Relaxed structures: Si/Si0.875Sn0.125 on Si0.375Ge0.625(001)

Each layer is strained to the substrate's lattice, and an alloy is one quasirandom cell.

A superlattice of the two layers (Si91Sn5), relaxed in r2SCAN:
96
Lattice="7.8743 0 0 0 7.8743 0 0 0 32.6732" pbc="T T T"
Si 7.86 0.005 0.625
Si 7.864 3.939 0.615
Si 3.942 4.064 0.704
Si 3.946 7.754 0.714
Si 1.948 3.96 1.986
Si 5.922 3.964 2.001
Si 1.948 7.856 1.989
Si 5.922 7.852 2.01
Si 1.971 1.971 3.307
Si 5.9 1.972 3.316
Si 1.937 5.907 3.349
Si 5.935 5.906 3.365
Si 0 1.97 4.654
Si 3.934 1.97 4.658
Si 0.002 5.906 4.713
Si 3.933 5.906 4.661
Si 0.001 0.012 6.016
Si 3.935 0.002 6
Si 0.001 3.926 6.017
Si 3.935 3.937 6.001
Si 1.971 0.004 7.346
Si 5.903 0.004 7.345
Si 1.971 3.932 7.346
Si 5.903 3.933 7.345
Si 1.972 1.968 8.684
Si 5.903 1.968 8.685
Si 1.969 5.904 8.679
Si 5.906 5.905 8.68
Si 0.002 1.968 10.02
Si 3.936 1.968 10.019
Si 0.002 5.903 10.02
Si 3.936 5.903 10.019
Si 3.935 0.002 11.352
Si 0.003 3.934 11.361
Si 3.936 3.931 11.356
Si 0.004 7.873 11.357
Si 1.974 0 12.698
Si 5.903 0.002 12.683
Si 1.974 3.931 12.701
Si 5.903 3.929 12.692
Si 1.97 1.964 14.048
Si 5.908 1.96 14.034
Si 1.981 5.904 14.03
Si 5.896 5.908 14.009
Si 7.864 5.906 15.324
Si 3.947 1.959 15.383
Si 7.869 1.959 15.385
Si 3.95 5.906 15.378
Si 3.958 3.934 16.714
Si 7.859 3.967 16.675
Si 7.87 7.834 16.696
Si 3.948 7.868 16.734
Si 1.953 3.962 17.986
Si 1.954 7.837 18.041
Si 5.928 3.949 18.069
Si 5.928 7.849 18.074
Si 1.853 1.991 19.259
Si 6.028 1.962 19.371
Si 1.98 5.866 19.404
Si 5.901 5.898 19.461
Si 0.061 1.985 20.758
Sn 3.886 1.983 20.765
Si 0.031 5.878 20.754
Si 3.912 5.868 20.819
Si 0.144 7.856 22.042
Si 0.036 3.948 22.149
Si 3.785 7.763 22.192
Si 3.92 4.02 22.298
Sn 5.945 0.067 23.501
Si 5.955 3.887 23.509
Si 1.933 3.972 23.614
Si 1.916 7.83 23.604
Si 1.856 1.968 24.893
Si 6.035 2.098 24.99
Si 1.939 5.901 25.039
Sn 5.908 5.804 25.157
Si 0.036 2.002 26.407
Sn 3.918 1.995 26.412
Si 0.141 5.897 26.528
Si 3.78 5.892 26.547
Si 0.027 0.01 27.783
Si 0.057 3.947 27.827
Si 3.908 7.793 27.917
Si 3.882 4.029 27.961
Si 1.925 -0.001 29.22
Si 5.947 3.981 29.168
Si 5.946 7.84 29.161
Si 1.926 3.948 29.274
Si 6.019 1.971 30.441
Si 1.85 1.961 30.53
Si 1.935 5.922 30.608
Si 5.937 5.912 30.578
Sn 3.958 1.967 31.939
Si 7.85 1.967 31.929
Si 3.942 5.915 31.923
Si 7.865 5.915 31.964
